Relaxed structures: I-42d MgGeAs2(100) on R-3m CuAlO2(01-12)

1 cell of MgGeAs2(100) on 4 of CuAlO2(01-12), with [010] along [01-1-1]; the film is strained by +2.4% and −1.1% in the plane and −0.7% along its normal. The learned potential PET-MAD placed the film on the substrate, for up to three pairs of terminations. DFT then relaxed up to 6 Å on each side of the interface, with the rest of the substrate held and the rest of the film rigid, and the same atoms of each slab alone.

The interface (32 Al, 32 As, 32 Cu, 16 Ge, 16 Mg and 64 O atoms), relaxed in r2SCAN+rVV10:
192
Lattice="0 5.8806 0 -11.3372 0 0 0 0 56" pbc="T T F"
O -9.921 2.818 6.791
O -7.087 2.818 6.791
O -4.253 2.818 6.791
O -1.418 2.818 6.791
Cu -9.92 1.032 7.279
Cu -7.086 1.032 7.279
Cu -4.251 1.032 7.279
Cu -1.417 1.032 7.279
Al -8.504 3.791 7.356
Al -5.669 3.791 7.356
Al -2.835 3.791 7.356
Al -0.001 3.791 7.356
O -9.921 5.087 7.701
O -7.087 5.087 7.701
O -4.252 5.087 7.701
O -1.418 5.087 7.701
O -8.504 3.541 9.189
O -5.67 3.541 9.189
O -2.835 3.541 9.189
O -0.001 3.541 9.189
Al -9.921 4.711 9.63
Al -7.087 4.711 9.63
Al -4.253 4.711 9.63
Al -1.418 4.711 9.63
Cu -11.336 1.752 9.661
Cu -8.502 1.752 9.661
Cu -5.668 1.752 9.661
Cu -2.833 1.752 9.661
O -8.503 5.853 10.138
O -5.669 5.853 10.138
O -2.835 5.853 10.138
O 0 5.853 10.138
O -9.92 4.255 11.486
O -7.086 4.255 11.486
O -4.252 4.255 11.486
O -1.417 4.255 11.486
Cu -9.92 2.466 11.996
Cu -7.086 2.466 11.996
Cu -4.252 2.466 11.996
Cu -1.417 2.466 11.996
Al -8.503 5.406 11.996
Al -5.669 5.406 11.996
Al -2.834 5.406 11.996
Al 0 5.406 11.996
O -9.92 0.677 12.514
O -7.086 0.677 12.514
O -4.252 0.677 12.514
O -1.417 0.677 12.514
O -8.503 4.937 13.836
O -5.669 4.937 13.836
O -2.834 4.937 13.836
O 0 4.937 13.836
Al -9.92 0.208 14.354
Al -7.086 0.208 14.354
Al -4.252 0.208 14.354
Al -1.417 0.208 14.354
Cu -8.503 3.148 14.354
Cu -5.669 3.148 14.354
Cu -2.834 3.148 14.354
Cu 0 3.148 14.354
O -8.503 1.36 14.872
O -5.669 1.36 14.872
O -2.834 1.36 14.872
O 0 1.36 14.872
O -9.92 5.62 16.193
O -7.086 5.62 16.193
O -4.252 5.62 16.193
O -1.417 5.62 16.193
Al -8.503 0.891 16.711
Al -5.669 0.891 16.711
Al -2.834 0.891 16.711
Al 0 0.891 16.711
Cu -9.92 3.832 16.711
Cu -7.086 3.832 16.711
Cu -4.252 3.832 16.711
Cu -1.417 3.832 16.711
O -9.92 2.043 17.23
O -7.086 2.043 17.23
O -4.252 2.043 17.23
O -1.417 2.043 17.23
O -8.503 0.422 18.551
O -5.669 0.422 18.551
O -2.834 0.422 18.551
O 0 0.422 18.551
Al -9.92 1.574 19.069
Al -7.086 1.574 19.069
Al -4.252 1.574 19.069
Al -1.417 1.574 19.069
Cu -8.503 4.515 19.069
Cu -5.669 4.515 19.069
Cu -2.834 4.515 19.069
Cu 0 4.515 19.069
O -11.334 2.727 19.589
O -8.507 2.728 19.578
O -5.663 2.727 19.581
O -2.835 2.725 19.588
O -9.915 1.112 20.924
O -7.085 1.129 20.92
O -4.255 1.112 20.925
O -1.414 1.118 20.924
Al -2.836 2.248 21.441
Al -11.328 2.262 21.435
Al -8.512 2.275 21.423
Al -5.658 2.267 21.423
Cu -9.924 5.209 21.442
Cu -7.081 5.227 21.383
Cu -4.273 5.202 21.383
Cu -1.39 5.211 21.375
O -9.915 3.417 21.934
O -7.087 3.438 21.855
O -4.235 3.431 21.923
O -1.425 3.438 21.899
O -0.006 1.824 23.312
O -8.471 1.877 23.332
O -5.684 1.865 23.332
O -2.845 1.874 23.317
Cu -8.463 0.053 23.697
Al -7.063 3.145 23.657
Al -1.385 3.107 23.701
Cu -11.327 0.014 23.802
Cu -5.72 0.061 23.777
Al -9.932 3.024 23.811
Al -4.283 3.079 23.765
O -5.68 4.165 24.188
O -11.33 4.101 24.252
O -8.482 4.144 24.271
O -2.811 4.001 24.476
Cu -2.397 0.602 24.654
Mg -8.695 4.46 26.203
Ge -2.987 4.479 26.291
As -1.372 0.251 26.676
As -10.173 2.456 26.683
As -4.626 2.868 26.83
As -6.945 0.231 26.979
Mg -0.049 4.251 28.221
Ge -8.635 1.462 28.289
Mg -3.008 1.423 28.386
Ge -5.891 4.362 28.361
As -7.278 2.909 29.702
As -10.069 0.09 29.755
As -4.416 5.662 29.798
As -1.554 2.928 29.923
Mg -5.819 1.434 31.265
Ge -0.149 1.438 31.266
Mg -8.649 4.375 31.263
Ge -2.984 4.376 31.263
As -1.565 5.844 32.596
As -10.066 2.768 32.739
As -4.401 3.047 32.74
As -7.235 5.846 32.882
Ge -8.653 1.436 34.214
Mg -2.98 1.435 34.214
Ge -5.818 4.378 34.217
Mg -0.15 4.375 34.216
As -7.233 2.904 35.547
As -10.07 0.107 35.691
As -4.398 5.708 35.69
As -1.566 2.905 35.833
Mg -5.819 1.434 37.167
Ge -0.149 1.438 37.168
Mg -8.649 4.375 37.165
Ge -2.984 4.376 37.165
As -1.565 5.844 38.498
As -10.066 2.768 38.641
As -4.401 3.047 38.642
As -7.235 5.846 38.784
Ge -8.653 1.436 40.116
Mg -2.98 1.435 40.116
Ge -5.818 4.378 40.119
Mg -0.15 4.375 40.117
As -7.233 2.904 41.449
As -10.07 0.107 41.593
As -4.398 5.708 41.592
As -1.566 2.905 41.735
Mg -5.819 1.434 43.068
Ge -0.149 1.438 43.07
Mg -8.649 4.375 43.067
Ge -2.984 4.376 43.067
As -1.562 5.826 44.428
As -10.115 2.842 44.456
As -4.378 2.995 44.587
As -7.242 0.008 44.721
Ge -8.715 1.557 45.929
Mg -3.042 1.244 46.146
Mg -0.183 4.304 46.1
Ge -5.795 4.366 46.079
As -10.355 0.465 47.438
Mg -6.031 1.16 47.384
As -7.564 3.163 47.415
As -0.863 2.171 47.557
As -4.245 5.345 47.67
Ge -10.523 2.172 49.216

The strained slab of I-42d MgGeAs2(100) alone (32 As, 16 Ge and 16 Mg atoms), relaxed in r2SCAN+rVV10:
64
Lattice="0 5.8806 0 -11.3372 0 0 0 0 38.4" pbc="T T F"
Ge -4.088 5.245 7.253
Mg -8.507 4.296 8.439
As -10.158 2.464 8.69
As -2.281 5.078 8.775
As -4.129 3.405 8.927
As -6.879 0.256 9
Mg -2.93 1.345 10.276
Ge -8.624 1.53 10.318
Mg -0.064 4.201 10.263
Ge -5.78 4.478 10.457
As -7.19 2.946 11.721
As -10.063 0.097 11.764
As -1.556 2.881 11.943
As -4.352 5.775 11.9
Mg -5.8 1.441 13.305
Ge -0.13 1.444 13.306
Mg -8.63 4.381 13.303
Ge -2.965 4.382 13.303
As -1.546 5.851 14.636
As -10.047 2.774 14.779
As -4.383 3.053 14.78
As -7.216 5.852 14.922
Ge -8.634 1.442 16.254
Mg -2.961 1.441 16.254
Ge -5.799 4.384 16.257
Mg -0.131 4.381 16.256
As -7.214 2.91 17.587
As -10.051 0.113 17.732
As -4.379 5.714 17.73
As -1.547 2.912 17.873
Mg -5.8 1.441 19.207
Ge -0.13 1.444 19.208
Mg -8.63 4.381 19.205
Ge -2.965 4.382 19.205
As -1.546 5.851 20.538
As -10.047 2.774 20.681
As -4.383 3.053 20.683
As -7.216 5.852 20.824
Ge -8.634 1.442 22.156
Mg -2.961 1.441 22.156
Ge -5.799 4.384 22.159
Mg -0.131 4.381 22.158
As -7.214 2.91 23.489
As -10.051 0.113 23.633
As -4.379 5.714 23.632
As -1.547 2.912 23.775
Mg -5.8 1.441 25.109
Ge -0.13 1.444 25.11
Mg -8.63 4.381 25.107
Ge -2.965 4.382 25.107
As -10.096 2.848 26.497
As -1.543 5.832 26.469
As -4.359 3.002 26.627
As -7.223 0.015 26.762
Ge -8.696 1.563 27.97
Mg -0.164 4.311 28.14
Ge -5.776 4.372 28.119
Mg -3.023 1.25 28.186
Mg -6.013 1.166 29.424
As -10.337 0.471 29.478
As -7.545 3.169 29.456
As -0.845 2.178 29.597
As -4.226 5.351 29.71
Ge -10.505 2.178 31.256

The interface (32 Al, 32 As, 32 Cu, 16 Ge, 16 Mg and 64 O atoms), relaxed in r2SCAN+rVV10:
192
Lattice="0 5.8806 0 -11.3372 0 0 0 0 56" pbc="T T F"
O -9.921 2.818 6.792
O -7.087 2.818 6.792
O -4.253 2.818 6.792
O -1.418 2.818 6.792
Cu -9.92 1.032 7.28
Cu -7.086 1.032 7.28
Cu -4.251 1.032 7.28
Cu -1.417 1.032 7.28
Al -8.504 3.791 7.357
Al -5.669 3.791 7.357
Al -2.835 3.791 7.357
Al -0.001 3.791 7.357
O -9.921 5.087 7.702
O -7.087 5.087 7.702
O -4.252 5.087 7.702
O -1.418 5.087 7.702
O -8.504 3.541 9.19
O -5.67 3.541 9.19
O -2.835 3.541 9.19
O -0.001 3.541 9.19
Al -9.921 4.711 9.632
Al -7.087 4.711 9.632
Al -4.253 4.711 9.632
Al -1.418 4.711 9.632
Cu -11.336 1.752 9.662
Cu -8.502 1.752 9.662
Cu -5.668 1.752 9.662
Cu -2.833 1.752 9.662
O -8.503 5.853 10.139
O -5.669 5.853 10.139
O -2.835 5.853 10.139
O 0 5.853 10.139
O -9.92 4.255 11.488
O -7.086 4.255 11.488
O -4.252 4.255 11.488
O -1.417 4.255 11.488
Cu -9.92 2.466 11.997
Cu -7.086 2.466 11.997
Cu -4.252 2.466 11.997
Cu -1.417 2.466 11.997
Al -8.503 5.406 11.997
Al -5.669 5.406 11.997
Al -2.834 5.406 11.997
Al 0 5.406 11.997
O -9.92 0.677 12.516
O -7.086 0.677 12.516
O -4.252 0.677 12.516
O -1.417 0.677 12.516
O -8.503 4.937 13.837
O -5.669 4.937 13.837
O -2.834 4.937 13.837
O 0 4.937 13.837
Al -9.92 0.208 14.355
Al -7.086 0.208 14.355
Al -4.252 0.208 14.355
Al -1.417 0.208 14.355
Cu -8.503 3.148 14.355
Cu -5.669 3.148 14.355
Cu -2.834 3.148 14.355
Cu 0 3.148 14.355
O -8.503 1.36 14.873
O -5.669 1.36 14.873
O -2.834 1.36 14.873
O 0 1.36 14.873
O -9.92 5.62 16.194
O -7.086 5.62 16.194
O -4.252 5.62 16.194
O -1.417 5.62 16.194
Al -8.503 0.891 16.713
Al -5.669 0.891 16.713
Al -2.834 0.891 16.713
Al 0 0.891 16.713
Cu -9.92 3.832 16.713
Cu -7.086 3.832 16.713
Cu -4.252 3.832 16.713
Cu -1.417 3.832 16.713
O -9.92 2.043 17.231
O -7.086 2.043 17.231
O -4.252 2.043 17.231
O -1.417 2.043 17.231
O -8.503 0.422 18.552
O -5.669 0.422 18.552
O -2.834 0.422 18.552
O 0 0.422 18.552
Al -9.92 1.574 19.07
Al -7.086 1.574 19.07
Al -4.252 1.574 19.07
Al -1.417 1.574 19.07
Cu -8.503 4.515 19.07
Cu -5.669 4.515 19.07
Cu -2.834 4.515 19.07
Cu 0 4.515 19.07
O -8.511 2.727 19.59
O -5.676 2.73 19.587
O -2.82 2.727 19.584
O -0.002 2.726 19.588
O -9.929 1.115 20.933
O -7.094 1.109 20.914
O -4.244 1.12 20.906
O -1.414 1.116 20.934
Al -8.491 2.253 21.436
Al -5.682 2.274 21.433
Al -2.835 2.251 21.433
Al -0.008 2.255 21.422
Cu -9.92 5.214 21.422
Cu -4.257 5.224 21.405
Cu -1.421 5.215 21.43
Cu -7.085 5.215 21.479
O -9.944 3.422 21.911
O -4.216 3.432 21.862
O -1.392 3.43 21.931
O -7.137 3.419 21.956
O -5.636 1.831 23.229
O -8.541 1.81 23.328
O -2.818 1.841 23.351
O -0.021 1.838 23.38
Cu -5.628 0.014 23.718
Al -9.925 3.026 23.68
Al -4.253 3.121 23.68
Al -1.432 3.119 23.746
Cu -8.547 5.868 23.828
Cu -0.027 5.871 23.801
Cu -2.86 0.019 23.857
Al -7.071 3.009 23.855
O -5.662 4.1 24.154
O -2.828 4.091 24.318
O -8.635 4.066 24.45
O -11.29 4.065 24.463
As -5.015 0.517 26.099
Mg -9.97 4.563 26.077
As -6.779 2.215 26.251
Ge -8.683 0.874 27.203
Ge -5.869 4.451 27.417
Mg -3.005 1.24 27.54
As -10.008 2.717 28.172
As -1.137 5.7 28.536
As -4.145 3.229 28.591
As -7.291 5.705 28.902
Ge -0.039 1.527 29.89
Mg -5.668 1.542 29.979
Ge -2.733 4.548 30.005
Mg -8.851 4.121 30.06
As -1.411 3.01 31.301
As -9.912 0.206 31.444
As -4.247 5.807 31.445
As -7.081 3.008 31.587
Ge -8.499 1.538 32.919
Mg -2.826 1.539 32.919
Mg -11.333 4.479 32.921
Ge -5.663 4.476 32.922
As -7.079 0.069 34.252
As -9.916 2.867 34.397
As -4.244 3.146 34.395
As -1.412 0.068 34.538
Ge -11.332 1.536 35.873
Mg -5.664 1.539 35.872
Mg -8.495 4.479 35.87
Ge -2.83 4.478 35.87
As -1.411 3.01 37.203
As -9.912 0.206 37.346
As -4.247 5.807 37.347
As -7.081 3.008 37.489
Ge -8.499 1.538 38.821
Mg -2.826 1.539 38.821
Mg -11.333 4.479 38.823
Ge -5.663 4.476 38.824
As -7.079 0.069 40.154
As -9.916 2.867 40.298
As -4.244 3.146 40.297
As -1.412 0.068 40.44
Ge -11.332 1.536 41.775
Mg -5.664 1.539 41.774
Mg -8.495 4.479 41.772
Ge -2.83 4.478 41.772
As -1.411 3.01 43.105
As -9.912 0.206 43.248
As -4.247 5.807 43.249
As -7.081 3.008 43.391
Mg -2.974 1.723 44.601
Ge -8.471 1.54 44.736
Mg -11.287 4.42 44.757
Ge -5.671 4.431 44.761
As -1.492 0.257 45.999
As -7.052 0.057 46.149
As -9.844 2.744 46.321
As -4.189 3.279 46.324
Mg -4.837 0.959 47.261
Mg -9.075 4.878 47.478
Ge -0.27 1.587 47.611
Ge -2.905 4.982 47.624
As -1.199 3.745 48.987
As -10.91 5.596 49.195

The strained slab of I-42d MgGeAs2(100) alone (32 As, 16 Ge and 16 Mg atoms), relaxed in r2SCAN+rVV10:
64
Lattice="0 5.8806 0 -11.3372 0 0 0 0 38.4" pbc="T T F"
As -5.258 0.406 7.361
As -6.871 2.284 7.584
Ge -8.624 1.023 8.918
Ge -5.939 4.428 8.948
Mg -3.42 1.147 9.049
Mg -10.554 5.026 9.243
As -9.898 2.736 10.234
As -4.224 3.232 10.267
As -1.418 0.054 10.394
As -7.201 5.761 10.533
Mg -5.666 1.561 11.79
Ge -0.035 1.564 11.787
Ge -2.82 4.454 11.811
Mg -8.666 4.273 11.935
As -1.432 2.994 13.154
As -9.933 0.191 13.297
As -4.268 5.792 13.299
As -7.101 2.993 13.44
Ge -8.52 1.522 14.772
Mg -2.847 1.523 14.772
Ge -5.684 4.461 14.775
Mg -0.017 4.464 14.774
As -7.1 0.054 16.105
As -9.937 2.852 16.249
As -4.265 3.131 16.248
As -1.433 0.053 16.391
Mg -5.685 1.524 17.725
Ge -0.016 1.521 17.726
Mg -8.516 4.464 17.723
Ge -2.851 4.463 17.723
As -1.432 2.994 19.056
As -9.933 0.191 19.199
As -4.268 5.792 19.2
As -7.101 2.993 19.342
Ge -8.52 1.522 20.674
Mg -2.847 1.523 20.674
Ge -5.684 4.461 20.677
Mg -0.017 4.464 20.676
As -7.1 0.054 22.007
As -9.937 2.852 22.151
As -4.265 3.131 22.15
As -1.433 0.053 22.293
Mg -5.685 1.524 23.627
Ge -0.016 1.521 23.628
Mg -8.516 4.464 23.625
Ge -2.851 4.463 23.625
As -1.432 2.994 24.958
As -9.933 0.191 25.101
As -4.268 5.792 25.102
As -7.101 2.993 25.244
Mg -2.995 1.708 26.454
Ge -8.492 1.524 26.589
Mg -11.308 4.404 26.61
Ge -5.692 4.416 26.613
As -1.513 0.242 27.852
As -7.073 0.042 28.002
As -9.865 2.728 28.174
As -4.21 3.263 28.177
Mg -4.858 0.944 29.114
Mg -9.096 4.863 29.331
Ge -0.291 1.571 29.464
Ge -2.926 4.966 29.477
As -1.22 3.729 30.84
As -10.931 5.58 31.048
